Relaxed surfaces of ZnNb3S6 (P6322)

Miller indices refer to the conventional cell with roughly a = 5.8 Å, c = 12.4 Å. A slab's termination, or an adsorbate's site, needn't be the most stable one. Unless it was free, the lattice is the bulk crystal's, which may come from another functional.

A (0001) slab (12 Nb, 24 S and 4 Zn atoms), relaxed in r2SCAN:
40
Lattice="5.8349 0 0 0 10.1064 0 0 0 27.1413" pbc="T T F"
Zn 2.883 8.421 7.797
S 1.913 0.047 8.903
S 4.866 1.697 8.924
S 1.966 3.37 8.94
S 4.863 5.043 8.928
S 1.918 6.686 8.906
S 4.888 8.425 8.886
Nb 5.8 0.011 10.469
Nb 2.947 1.699 10.458
Nb 0.015 3.367 10.469
Nb 2.948 5.041 10.478
Nb 5.8 6.725 10.455
Nb 2.905 8.422 10.545
S 4.891 1.689 12.038
S 1.949 3.384 12.034
S 4.864 5.032 12.039
S 1.949 6.721 12.023
S 4.849 8.443 12.033
S 1.914 10.104 12.022
Zn 2.907 1.685 13.565
Zn 0.01 6.738 13.576
S 0.969 1.668 15.118
S 3.903 3.389 15.108
S 1.003 5.051 15.119
S 3.862 6.742 15.103
S 0.969 8.437 15.108
S 3.888 10.085 15.102
Nb 0.013 3.369 16.597
Nb 2.952 1.671 16.686
Nb 2.953 5.065 16.672
Nb 5.805 6.752 16.683
Nb 2.902 8.42 16.673
Nb 5.805 10.094 16.663
S 0.999 1.633 18.236
S 1.004 5.1 18.238
S 3.887 6.75 18.217
S 0.951 8.423 18.201
S 3.889 10.096 18.214
S 3.864 3.372 18.255
Zn 0.034 3.367 19.344

A (0001) slab (6 Nb, 12 S and 2 Zn atoms), relaxed in r2SCAN with the first 10 atoms held:
20
Lattice="5.8349 0 0 -2.9175 5.0532 0 0 0 25.6027" pbc="T T F"
Nb 0 0 10.48
Nb 2.917 1.684 10.466
Nb 0 3.369 10.494
S -0.952 1.683 12.032
S 1.936 3.387 12.032
S -0.984 5.036 12.032
Zn 2.917 1.684 13.571
S 0.952 1.683 15.109
S -1.936 3.387 15.109
S 0.984 5.036 15.109
Zn 0 3.369 7.752
S 1.919 0.04 8.893
S 4.841 1.642 8.893
S 1.993 3.371 8.893
Nb 0 0 16.671
Nb 2.917 1.684 16.689
Nb 0 3.369 16.67
S 3.89 0 18.202
S 0.972 1.685 18.202
S -1.944 3.369 18.202
